Relaxed structures from a DFT study of the reaction O-Hf(C5H5)(NMe2)2* + O3 → O-Hf(C5H5)(NMe2)(NMeCH2-OOOH)* (oxidant's insertion; following O-H* + HfCp(NMe2)3 → O-Hf(C5H5)(NMe2)2* + HNMe2; the grafted Hf is bonded to one O of the surface) on α-cristobalite SiO2(101) with 4.9 single silanols per nm²

They can include metastable forms and reference structures, such as a clean host or a free molecule. Learned potentials proposed many of the starting structures, and made any amorphous part.

A slab (C9H32HfN2O67Si32), relaxed in r2SCAN+rVV10 with the first 40 atoms held:
143
Lattice="12.8567 0 0 -2.0524 12.6918 0 0 0 27.5" pbc="T T F"
H 7.08 2.814 6
H 3.353 5.987 6
H -0.375 9.16 6
H 8.755 12.333 6
H 1.73 0.184 6.474
H 10.859 3.357 6.474
H 7.132 6.53 6.474
H 3.405 9.703 6.474
O 5.86 1.102 7.332
O 2.133 4.275 7.332
O 11.262 7.448 7.332
O 7.535 10.621 7.332
Si 6.589 2.542 7.355
Si 2.862 5.715 7.355
Si -0.866 8.888 7.355
Si 8.264 12.061 7.355
Si 2.254 0.294 7.843
O 9.266 0.518 7.774
Si 11.383 3.467 7.843
O 5.539 3.691 7.774
Si 7.656 6.64 7.843
O 1.812 6.864 7.774
Si 3.929 9.813 7.843
O 10.942 10.037 7.774
O 0 2.816 7.898
O 9.129 5.989 7.898
O 5.402 9.162 7.898
O 1.675 12.335 7.898
Si 5.232 0.017 8.345
O 2.383 1.84 8.29
Si 1.505 3.19 8.345
O 11.512 5.013 8.29
Si 10.634 6.363 8.345
O 7.785 8.186 8.29
Si 6.907 9.536 8.345
O 4.058 11.358 8.29
O 7.806 2.577 8.414
O 4.078 5.75 8.414
O 0.351 8.923 8.414
O 9.48 12.096 8.414
Si 9.103 1.721 8.847
O 10.409 2.671 8.865
Si 5.379 4.893 8.852
O 6.681 5.849 8.863
Si 1.65 8.064 8.853
O 2.953 9.019 8.864
Si 10.777 11.238 8.852
O -0.774 12.19 8.866
O 1.549 3.831 9.823
O 10.685 7.006 9.822
O 6.957 10.182 9.819
O 5.216 0.608 9.855
O 8.868 1.161 10.34
O 10.554 10.668 10.346
O 5.204 4.323 10.352
O 1.458 7.481 10.351
O 0.124 2.151 11.235
O 9.256 5.304 11.21
O 5.459 8.515 11.178
Si 6.267 9.919 11.246
Si 4.608 0.4 11.342
Si 0.909 3.566 11.275
Si 10.02 6.731 11.257
O 1.733 11.699 11.389
O -0.129 4.765 11.604
O 8.98 7.918 11.591
O 5.266 11.131 11.587
O 3.625 1.629 11.705
Si 9.405 1.341 11.855
Si 5.694 4.547 11.88
Si 1.938 7.689 11.883
Si 11.049 10.853 11.876
O 10.875 0.695 11.981
O 7.168 3.933 12.119
O 3.417 7.083 12.119
O -0.351 10.196 12.072
O 5.828 6.122 12.234
Si 12.395 1.111 12.329
O 9.544 2.899 12.27
Si 4.963 7.478 12.325
O 2.039 9.244 12.281
O -1.686 12.414 12.284
O 5.809 0.397 12.429
O 2.06 3.597 12.4
Si 8.719 4.282 12.355
O 11.171 6.752 12.397
O 7.412 9.885 12.389
Si 1.176 10.607 12.451
Si -0.361 5.884 12.745
Si 8.746 9.043 12.732
O 8.389 0.564 12.835
Si 3.398 2.78 12.831
O 0.899 6.896 12.847
O 10 10.057 12.83
Si 5.085 12.235 12.765
O 4.647 3.811 12.852
O 12.546 1.898 13.747
O 8.946 5.003 13.808
O 5.185 8.199 13.777
O 1.29 11.139 13.95
H 9.852 4.954 14.144
H 6.084 8.169 14.129
O -0.691 5.164 14.172
H 8.651 7.341 14.171
O 8.459 8.288 14.155
H 4.965 10.513 14.161
O 4.95 11.476 14.194
O 3.265 2.21 14.327
H -0.342 4.27 14.281
H 12.398 1.381 14.554
H 2.677 1.481 14.566
H 3.23 9.108 14.744
H -1.027 8.88 14.762
O -1.777 11.852 15.066
O 9.999 12.415 15.43
H 5.516 0.136 15.549
O -0.577 12.581 15.538
H 10.279 9.172 15.581
H 1.073 7.867 15.664
C 11.35 9.008 15.732
C 2.776 9.277 15.706
Hf 0.963 11.167 15.893
H 5.067 1.747 16.098
C 1.627 8.635 16.183
H 11.466 8.08 16.309
C 5.071 0.687 16.378
N -0.927 10.113 16.452
N 3.722 0.234 16.647
H 4.07 10.85 16.6
C 3.215 10.198 16.686
H 5.723 0.567 17.26
H 3.031 2.102 17.328
H 10.287 11.085 17.273
C 1.346 9.156 17.481
C 3.08 1.052 17.65
C -1.683 10.522 17.604
H 2.056 0.721 17.832
C 2.328 10.126 17.785
H 0.566 8.82 18.147
H 10.821 9.656 18.173
H -1.09 11.168 18.252
H 3.632 1.027 18.604
H 2.398 10.702 18.696

A slab (C9H32HfN2O67Si32), relaxed in r2SCAN+rVV10 with the first 40 atoms held:
143
Lattice="12.8567 0 0 -2.0524 12.6918 0 0 0 27.5" pbc="T T F"
H 7.08 2.814 6
H 3.353 5.987 6
H -0.375 9.16 6
H 8.755 12.333 6
H 1.73 0.184 6.474
H 10.859 3.357 6.474
H 7.132 6.53 6.474
H 3.405 9.703 6.474
O 5.86 1.102 7.332
O 2.133 4.275 7.332
O 11.262 7.448 7.332
O 7.535 10.621 7.332
Si 6.589 2.542 7.355
Si 2.862 5.715 7.355
Si -0.866 8.888 7.355
Si 8.264 12.061 7.355
Si 2.254 0.294 7.843
O 9.266 0.518 7.774
Si 11.383 3.467 7.843
O 5.539 3.691 7.774
Si 7.656 6.64 7.843
O 1.812 6.864 7.774
Si 3.929 9.813 7.843
O 10.942 10.037 7.774
O 0 2.816 7.898
O 9.129 5.989 7.898
O 5.402 9.162 7.898
O 1.675 12.335 7.898
Si 5.232 0.017 8.345
O 2.383 1.84 8.29
Si 1.505 3.19 8.345
O 11.512 5.013 8.29
Si 10.634 6.363 8.345
O 7.785 8.186 8.29
Si 6.907 9.536 8.345
O 4.058 11.358 8.29
O 7.806 2.577 8.414
O 4.078 5.75 8.414
O 0.351 8.923 8.414
O 9.48 12.096 8.414
Si 1.649 8.067 8.849
Si 10.777 11.24 8.848
Si 9.111 1.722 8.856
O 10.407 2.683 8.862
Si 5.373 4.89 8.867
O 6.679 5.845 8.863
O 2.955 9.019 8.866
O -0.77 12.185 8.867
O 1.522 3.905 9.773
O 10.668 7.002 9.826
O 6.959 10.156 9.832
O 5.215 0.588 9.858
O 10.54 10.677 10.344
O 8.975 1.167 10.37
O 5.175 4.349 10.381
O 1.432 7.518 10.354
O 0.198 2.144 11.179
Si 0.894 3.609 11.217
O 9.156 5.356 11.212
O 5.459 8.515 11.241
Si 9.981 6.747 11.253
Si 6.27 9.919 11.262
Si 4.608 0.448 11.354
O -0.225 4.741 11.54
O 1.764 11.724 11.489
O 8.984 7.972 11.589
O 5.278 11.153 11.565
O 3.633 1.687 11.652
Si 9.46 1.401 11.904
Si 5.611 4.532 11.937
Si 1.893 7.684 11.891
Si 11.044 10.887 11.864
O 3.376 7.097 12.112
O -0.359 10.214 12.054
O 10.953 0.869 12.186
O 7.102 3.943 12.162
O 9.495 2.97 12.29
O 2.082 3.759 12.273
O 5.75 6.109 12.319
O -1.653 12.433 12.271
O 5.842 0.454 12.414
Si 12.527 1.184 12.386
Si 8.643 4.333 12.369
O 11.126 6.728 12.402
Si 4.912 7.482 12.369
O 1.979 9.227 12.374
O 7.406 9.902 12.419
Si 1.149 10.616 12.485
Si -0.41 5.834 12.711
Si 8.755 9.076 12.748
Si 5.109 12.268 12.732
O 8.429 0.573 12.835
Si 3.272 2.78 12.834
O 0.859 6.838 12.809
O 10 10.108 12.841
O 4.595 3.76 12.917
O 0.016 1.915 13.791
O 8.882 5.07 13.816
O 5.063 8.218 13.831
H 0.995 1.959 14.01
O 1.191 11.126 14.025
O 2.724 2.107 14.143
O -0.719 5.093 14.132
H -1.282 8.708 14.06
H 4.891 10.523 14.082
H -0.393 4.185 14.219
H 9.785 4.987 14.153
H 8.662 7.357 14.164
H 5.948 8.193 14.215
O 8.543 8.317 14.18
O 4.944 11.485 14.153
H 0.414 8.516 14.505
C -0.596 8.566 14.903
H 5.474 0.377 15.033
H 3.217 1.212 15.219
O 10.884 12.005 15.314
H -0.854 7.613 15.379
H 5.259 2.054 15.562
H 2.876 8.791 15.589
C 5.117 1.006 15.844
N -0.738 9.675 15.803
O 9.779 12.205 15.808
Hf 0.874 11.306 15.927
N 3.686 0.752 16.087
H 10.079 9.399 16.116
H 4.022 11.098 16.294
O -0.812 12.353 16.307
C 2.564 9.429 16.405
H 5.708 0.799 16.739
C 11 9.537 16.697
C 3.174 10.641 16.781
H 3.407 2.646 16.965
C 3.214 1.596 17.2
H 2.144 1.457 17.336
H 0.828 8.341 17.27
H 11.124 8.632 17.306
C 1.466 9.21 17.271
H 10.906 10.408 17.34
C 2.455 11.172 17.885
H 3.738 1.344 18.125
C 1.397 10.292 18.189
H 2.684 12.089 18.404
H 0.671 10.412 18.98

A slab (C9H32HfN2O67Si32), relaxed in r2SCAN+rVV10 with the first 40 atoms held:
143
Lattice="12.8567 0 0 -2.0524 12.6918 0 0 0 27.5" pbc="T T F"
H 7.08 2.814 6
H 3.353 5.987 6
H -0.375 9.16 6
H 8.755 12.333 6
H 1.73 0.184 6.474
H 10.859 3.357 6.474
H 7.132 6.53 6.474
H 3.405 9.703 6.474
O 5.86 1.102 7.332
O 2.133 4.275 7.332
O 11.262 7.448 7.332
O 7.535 10.621 7.332
Si 6.589 2.542 7.355
Si 2.862 5.715 7.355
Si -0.866 8.888 7.355
Si 8.264 12.061 7.355
Si 2.254 0.294 7.843
O 9.266 0.518 7.774
Si 11.383 3.467 7.843
O 5.539 3.691 7.774
Si 7.656 6.64 7.843
O 1.812 6.864 7.774
Si 3.929 9.813 7.843
O 10.942 10.037 7.774
O 0 2.816 7.898
O 9.129 5.989 7.898
O 5.402 9.162 7.898
O 1.675 12.335 7.898
Si 5.232 0.017 8.345
O 2.383 1.84 8.29
Si 1.505 3.19 8.345
O 11.512 5.013 8.29
Si 10.634 6.363 8.345
O 7.785 8.186 8.29
Si 6.907 9.536 8.345
O 4.058 11.358 8.29
O 7.806 2.577 8.414
O 4.078 5.75 8.414
O 0.351 8.923 8.414
O 9.48 12.096 8.414
Si 1.649 8.067 8.849
Si 10.777 11.24 8.848
Si 9.111 1.722 8.856
O 10.407 2.683 8.862
Si 5.373 4.89 8.867
O 6.679 5.845 8.863
O 2.955 9.019 8.867
O -0.77 12.185 8.866
O 1.522 3.905 9.773
O 10.669 7.002 9.825
O 6.959 10.155 9.832
O 5.215 0.589 9.858
O 10.539 10.676 10.344
O 8.976 1.167 10.37
O 5.175 4.349 10.381
O 1.432 7.517 10.353
O 0.197 2.144 11.18
Si 0.894 3.609 11.217
O 9.157 5.355 11.212
O 5.458 8.516 11.241
Si 9.981 6.747 11.253
Si 6.269 9.919 11.263
Si 4.608 0.449 11.354
O -0.224 4.741 11.541
O 1.763 11.724 11.487
O 8.984 7.972 11.588
O 5.279 11.153 11.565
O 3.633 1.687 11.652
Si 9.46 1.401 11.904
Si 5.612 4.532 11.936
Si 1.894 7.684 11.89
Si 11.044 10.887 11.864
O 3.376 7.096 12.112
O -0.359 10.213 12.053
O 10.953 0.869 12.187
O 7.102 3.943 12.162
O 9.495 2.97 12.29
O 2.082 3.76 12.274
O 5.75 6.109 12.319
O -1.652 12.433 12.27
O 5.841 0.453 12.414
Si 12.527 1.184 12.386
Si 8.643 4.333 12.369
O 11.126 6.728 12.402
Si 4.912 7.482 12.369
O 1.98 9.227 12.37
O 7.406 9.901 12.42
Si 1.149 10.615 12.483
Si -0.41 5.835 12.711
Si 8.755 9.076 12.748
Si 5.109 12.269 12.732
O 8.429 0.573 12.834
Si 3.272 2.78 12.835
O 0.859 6.839 12.809
O 10 10.108 12.841
O 4.595 3.76 12.917
O 0.016 1.913 13.792
O 8.882 5.071 13.816
O 5.063 8.217 13.831
H 0.996 1.958 14.01
O 1.193 11.125 14.022
O 2.725 2.108 14.144
O -0.719 5.095 14.132
H -1.304 8.712 14.069
H 4.892 10.525 14.084
H -0.393 4.186 14.22
H 9.785 4.989 14.153
H 8.662 7.355 14.162
H 5.947 8.191 14.216
O 8.545 8.316 14.18
O 4.943 11.486 14.154
H 0.397 8.515 14.495
C -0.608 8.567 14.904
H 5.473 0.388 15.038
H 3.214 1.211 15.223
O 10.877 11.998 15.32
H -0.864 7.614 15.381
H 5.253 2.06 15.578
H 2.899 8.803 15.571
N -0.738 9.675 15.808
O 9.777 12.202 15.823
C 5.113 1.01 15.853
Hf 0.874 11.301 15.924
N 3.681 0.751 16.092
H 10.081 9.394 16.14
H 4.024 11.114 16.297
O -0.811 12.354 16.295
C 2.579 9.433 16.39
H 5.702 0.799 16.748
C 11.008 9.537 16.711
C 3.178 10.647 16.778
H 3.398 2.643 16.974
C 3.206 1.591 17.205
H 0.849 8.325 17.241
H 2.135 1.451 17.337
H 11.142 8.636 17.324
C 1.481 9.199 17.251
H 10.916 10.41 17.352
C 2.453 11.163 17.884
H 3.727 1.337 18.131
C 1.4 10.273 18.178
H 2.671 12.079 18.411
H 0.671 10.38 18.967

A slab (C9H32HfN2O67Si32), relaxed in r2SCAN+rVV10 with the first 40 atoms held:
143
Lattice="12.8567 0 0 -2.0524 12.6918 0 0 0 27.5" pbc="T T F"
H 7.08 2.814 6
H 3.353 5.987 6
H -0.375 9.16 6
H 8.755 12.333 6
H 1.73 0.184 6.474
H 10.859 3.357 6.474
H 7.132 6.53 6.474
H 3.405 9.703 6.474
O 5.86 1.102 7.332
O 2.133 4.275 7.332
O 11.262 7.448 7.332
O 7.535 10.621 7.332
Si 6.589 2.542 7.355
Si 2.862 5.715 7.355
Si -0.866 8.888 7.355
Si 8.264 12.061 7.355
Si 2.254 0.294 7.843
O 9.266 0.518 7.774
Si 11.383 3.467 7.843
O 5.539 3.691 7.774
Si 7.656 6.64 7.843
O 1.812 6.864 7.774
Si 3.929 9.813 7.843
O 10.942 10.037 7.774
O 0 2.816 7.898
O 9.129 5.989 7.898
O 5.402 9.162 7.898
O 1.675 12.335 7.898
Si 5.232 0.017 8.345
O 2.383 1.84 8.29
Si 1.505 3.19 8.345
O 11.512 5.013 8.29
Si 10.634 6.363 8.345
O 7.785 8.186 8.29
Si 6.907 9.536 8.345
O 4.058 11.358 8.29
O 7.806 2.577 8.414
O 4.078 5.75 8.414
O 0.351 8.923 8.414
O 9.48 12.096 8.414
Si 9.108 1.72 8.847
Si 10.78 11.242 8.846
O 10.407 2.678 8.864
Si 5.374 4.89 8.862
O 6.679 5.844 8.865
Si 1.648 8.063 8.855
O 2.953 9.018 8.865
O -0.772 12.192 8.864
O 1.548 3.895 9.784
O 10.63 6.995 9.832
O 6.971 10.148 9.831
O 5.225 0.618 9.853
O 8.938 1.126 10.338
O 10.563 10.697 10.347
O 5.175 4.327 10.37
O 1.441 7.492 10.355
O 0.161 2.148 11.127
Si 0.886 3.599 11.211
O 5.476 8.482 11.227
Si 4.642 0.376 11.343
O 9.163 5.372 11.292
Si 9.984 6.768 11.293
Si 6.281 9.891 11.257
O 1.815 11.649 11.376
O 5.278 11.121 11.544
O -0.182 4.751 11.571
O 3.623 1.567 11.74
O 9.014 8.002 11.665
Si 9.444 1.362 11.857
Si 5.654 4.505 11.912
Si 1.918 7.658 11.893
Si 11.09 10.901 11.862
O -0.318 10.226 12.029
O 10.934 0.783 12.093
O 7.124 3.882 12.13
O 3.401 7.055 12.097
O 9.53 2.93 12.211
Si 12.482 1.161 12.3
O 2.062 3.64 12.307
O 5.775 6.071 12.307
O 2.027 9.202 12.34
O -1.605 12.463 12.265
O 5.851 0.392 12.424
Si 8.664 4.283 12.39
O 11.167 6.741 12.395
Si 4.938 7.448 12.359
O 7.399 9.897 12.422
Si 1.204 10.592 12.444
Si -0.389 5.851 12.746
Si 5.131 12.218 12.73
O 8.432 0.55 12.818
Si 3.321 2.751 12.806
O 0.894 6.835 12.842
Si 8.781 9.142 12.795
O 10.018 10.178 12.829
O 4.619 3.722 12.886
O -0.135 1.944 13.721
O 5.112 8.176 13.819
H 0.809 2.057 13.948
O 8.841 4.868 13.892
O 1.323 11.176 13.935
H -0.51 4.125 14.139
O -0.696 5.074 14.144
H 5.058 10.458 14.061
O 5.01 11.42 14.142
O 2.762 2.19 14.216
H 9.743 5.042 14.187
H 5.97 8.052 14.243
O 8.533 8.525 14.274
O -0.718 8.934 14.707
H 3.088 1.451 14.818
H 9.329 8.3 14.775
H 3.188 12.645 14.954
O 11.334 8.05 15.102
H 2.18 8.368 15.316
H 5.168 1.658 15.407
O -0.969 10.243 15.356
H 10.507 12.369 15.505
H 0.996 0.871 15.677
C 4.972 0.635 15.758
Hf 0.877 11.148 15.848
H 3.86 10.386 15.906
N 3.562 0.476 16.135
C 0.332 0.214 16.231
C 2.112 9.021 16.175
C 3.005 10.079 16.487
H 5.65 0.45 16.603
H 12.525 0.799 16.875
H 3.523 2.398 17.001
N -0.961 11.935 16.968
H 0.265 8.318 17.192
C 1.107 8.995 17.168
C 3.286 1.358 17.259
H 2.239 1.316 17.556
C 2.549 10.701 17.672
H 10.079 11.284 17.793
C -1.709 11.307 18.023
H 3.892 1.096 18.14
C 1.375 10.034 18.09
H -1.352 10.296 18.2
H 3.008 11.546 18.162
H -1.575 11.891 18.944
H 0.795 10.277 18.967

A slab (C9H32HfN2O64Si32), relaxed in r2SCAN+rVV10 with the first 40 atoms held:
140
Lattice="12.8567 0 0 -2.0524 12.6918 0 0 0 27.5" pbc="T T F"
H 7.08 2.814 6
H 3.353 5.987 6
H -0.375 9.16 6
H 8.755 12.333 6
H 1.73 0.184 6.474
H 10.859 3.357 6.474
H 7.132 6.53 6.474
H 3.405 9.703 6.474
O 5.86 1.102 7.332
O 2.133 4.275 7.332
O 11.262 7.448 7.332
O 7.535 10.621 7.332
Si 6.589 2.542 7.355
Si 2.862 5.715 7.355
Si -0.866 8.888 7.355
Si 8.264 12.061 7.355
Si 2.254 0.294 7.843
O 9.266 0.518 7.774
Si 11.383 3.467 7.843
O 5.539 3.691 7.774
Si 7.656 6.64 7.843
O 1.812 6.864 7.774
Si 3.929 9.813 7.843
O 10.942 10.037 7.774
O 0 2.816 7.898
O 9.129 5.989 7.898
O 5.402 9.162 7.898
O 1.675 12.335 7.898
Si 5.232 0.017 8.345
O 2.383 1.84 8.29
Si 1.505 3.19 8.345
O 11.512 5.013 8.29
Si 10.634 6.363 8.345
O 7.785 8.186 8.29
Si 6.907 9.536 8.345
O 4.058 11.358 8.29
O 7.806 2.577 8.414
O 4.078 5.75 8.414
O 0.351 8.923 8.414
O 9.48 12.096 8.414
Si 10.776 11.238 8.846
Si 9.11 1.721 8.852
O 10.407 2.68 8.863
Si 5.376 4.891 8.858
O 6.68 5.846 8.864
Si 1.65 8.067 8.857
O 2.954 9.019 8.864
O -0.774 12.189 8.866
O 1.524 3.863 9.803
O 10.662 7.005 9.824
O 6.956 10.175 9.82
O 5.221 0.613 9.851
O 10.535 10.652 10.329
O 8.951 1.152 10.356
O 5.186 4.33 10.365
O 1.458 7.519 10.367
O 0.124 2.162 11.22
Si 0.871 3.601 11.246
O 9.186 5.353 11.231
O 5.456 8.523 11.208
Si 6.258 9.932 11.245
Si 4.594 0.41 11.33
Si 9.983 6.762 11.259
O 1.727 11.704 11.376
O 5.256 11.157 11.548
O -0.181 4.783 11.585
O 8.966 7.971 11.59
O 3.615 1.646 11.674
Si 11.04 10.851 11.85
Si 9.427 1.378 11.889
Si 5.653 4.543 11.904
Si 1.913 7.717 11.91
O -0.361 10.193 12.041
O 10.905 0.794 12.164
O 7.129 3.939 12.151
O 3.393 7.119 12.151
O -1.661 12.415 12.224
O 9.515 2.946 12.264
O 2.045 3.666 12.343
O 5.773 6.116 12.269
O 5.79 0.411 12.427
Si 12.467 1.131 12.368
Si 8.675 4.317 12.375
O 11.135 6.769 12.398
Si 4.942 7.494 12.357
O 2.01 9.266 12.35
O 7.396 9.934 12.395
Si 1.144 10.634 12.451
Si -0.4 5.898 12.739
Si 8.728 9.085 12.741
Si 5.078 12.25 12.733
O 8.376 0.586 12.824
Si 3.33 2.784 12.801
O 0.87 6.895 12.84
O 9.985 10.098 12.826
O 4.618 3.773 12.878
O -0.101 1.806 13.823
O 8.907 5.01 13.837
O 5.178 8.217 13.807
O 1.203 11.249 13.931
H 0.836 1.841 14.089
H 5.007 10.51 14.12
O 2.858 2.16 14.202
H 9.815 4.968 14.167
O -0.743 5.167 14.156
H 6.082 8.179 14.15
O 8.403 8.349 14.16
O 4.931 11.472 14.152
H -0.366 4.291 14.299
H 8.722 7.444 14.265
H -1.374 11.444 14.578
H 3.372 1.551 14.847
H 3.39 9.248 15.089
H 5.936 0.487 15.257
H 5.549 2.188 15.57
C -1.722 11.541 15.604
H 10.425 12.377 15.634
H 10.589 10.623 15.866
Hf 1.307 11.53 15.874
C 5.45 1.164 15.957
C 2.936 9.601 16.003
N 4.043 0.809 16.13
H 1.085 8.369 16.109
C 1.715 9.134 16.54
N -0.598 11.772 16.499
H 4.337 11.182 16.698
H 5.997 1.117 16.909
H 3.6 2.735 16.875
C 3.431 10.615 16.852
C 3.443 1.682 17.139
H 2.369 1.508 17.204
C 1.464 9.845 17.739
C 2.519 10.766 17.929
C -1.049 11.928 17.865
H 0.319 0.091 17.953
H 3.888 1.522 18.131
H -1.592 11.038 18.219
H 0.606 9.716 18.38
H -0.212 12.107 18.543
H 2.617 11.466 18.747

A slab (C9H32HfN2O67Si32), relaxed in r2SCAN+rVV10 with the first 40 atoms held:
143
Lattice="12.8567 0 0 -2.0524 12.6918 0 0 0 27.5" pbc="T T F"
H 7.08 2.814 6
H 3.353 5.987 6
H -0.375 9.16 6
H 8.755 12.333 6
H 1.73 0.184 6.474
H 10.859 3.357 6.474
H 7.132 6.53 6.474
H 3.405 9.703 6.474
O 5.86 1.102 7.332
O 2.133 4.275 7.332
O 11.262 7.448 7.332
O 7.535 10.621 7.332
Si 6.589 2.542 7.355
Si 2.862 5.715 7.355
Si -0.866 8.888 7.355
Si 8.264 12.061 7.355
Si 2.254 0.294 7.843
O 9.266 0.518 7.774
Si 11.383 3.467 7.843
O 5.539 3.691 7.774
Si 7.656 6.64 7.843
O 1.812 6.864 7.774
Si 3.929 9.813 7.843
O 10.942 10.037 7.774
O 0 2.816 7.898
O 9.129 5.989 7.898
O 5.402 9.162 7.898
O 1.675 12.335 7.898
Si 5.232 0.017 8.345
O 2.383 1.84 8.29
Si 1.505 3.19 8.345
O 11.512 5.013 8.29
Si 10.634 6.363 8.345
O 7.785 8.186 8.29
Si 6.907 9.536 8.345
O 4.058 11.358 8.29
O 7.806 2.577 8.414
O 4.078 5.75 8.414
O 0.351 8.923 8.414
O 9.48 12.096 8.414
Si 1.65 8.065 8.849
Si 10.777 11.239 8.849
Si 9.104 1.719 8.851
O 10.409 2.672 8.865
Si 5.38 4.895 8.852
O 6.681 5.851 8.862
O 2.952 9.02 8.864
O -0.774 12.191 8.866
O 1.529 3.823 9.827
O 10.68 7.015 9.818
O 6.956 10.184 9.818
O 5.221 0.6 9.855
O 8.888 1.158 10.348
O 1.455 7.47 10.339
O 10.555 10.663 10.341
O 5.212 4.341 10.359
O 9.271 5.312 11.215
O 5.454 8.54 11.198
Si 6.27 9.94 11.249
Si 4.615 0.433 11.347
O 0.127 2.161 11.297
Si 0.898 3.583 11.289
Si 10.02 6.745 11.258
O 1.72 11.747 11.442
O -0.137 4.782 11.62
O 8.974 7.927 11.596
O 5.272 11.159 11.577
O 3.662 1.696 11.665
Si 9.415 1.344 11.868
Si 5.713 4.577 11.883
Si 1.943 7.695 11.863
Si 11.058 10.84 11.866
O 10.884 0.699 12.021
O 7.182 3.957 12.121
O 3.417 7.083 12.106
O -0.338 10.196 12.058
O 5.836 6.151 12.243
O 2.059 9.258 12.233
O 9.551 2.904 12.269
Si 4.955 7.498 12.338
O -1.679 12.397 12.292
O 5.818 0.432 12.43
Si 12.408 1.099 12.376
O 2.066 3.645 12.399
Si 8.735 4.293 12.363
O 11.175 6.781 12.391
O 7.42 9.909 12.387
Si 1.183 10.604 12.456
Si 8.742 9.049 12.739
O 8.395 0.57 12.849
Si 3.409 2.825 12.803
Si -0.363 5.916 12.753
O 0.907 6.916 12.839
O 10.009 10.054 12.827
Si 5.084 12.25 12.767
O 4.668 3.839 12.858
O -0.266 1.819 13.818
O 8.965 5.003 13.817
O 5.133 8.217 13.798
O 1.296 11.069 13.988
H 4.87 10.508 14.112
H 9.866 4.951 14.164
O -0.706 5.222 14.188
H 6.027 8.189 14.167
O 8.429 8.323 14.165
O 4.922 11.469 14.181
O 3.228 2.168 14.261
H 8.707 7.403 14.251
H -0.295 4.371 14.378
H 12.497 1.311 14.648
H 2.343 2.113 14.65
H 2.401 8.155 14.718
H 10.564 11.428 14.729
H -0.728 12.276 14.802
H 5.042 0.248 15.315
C -1.509 11.792 15.408
C 2.195 8.538 15.703
Hf 1.054 10.756 15.922
O 12.662 0.152 16.079
H 0.176 7.718 16.146
H 10.121 9.617 16.143
H 4.013 9.75 16.149
N -0.969 10.765 16.219
O 1.666 1.547 16.34
C 4.898 0.445 16.379
H 2.459 0.885 16.418
H 4.881 1.534 16.507
C 1.023 8.311 16.459
C 3.048 9.377 16.459
H 5.763 0.046 16.925
C 10.86 9.972 16.873
N 1.592 12.54 16.851
O 0.659 0.849 17.04
H 11.301 9.105 17.36
H 10.328 10.557 17.629
C 1.163 8.995 17.696
C 2.415 9.647 17.696
C 3.464 0.08 18.282
H 3.353 1.151 18.492
H 0.439 9.021 18.496
H 2.817 10.255 18.492
H 0.511 12.268 18.638
H 2.272 12.41 18.859
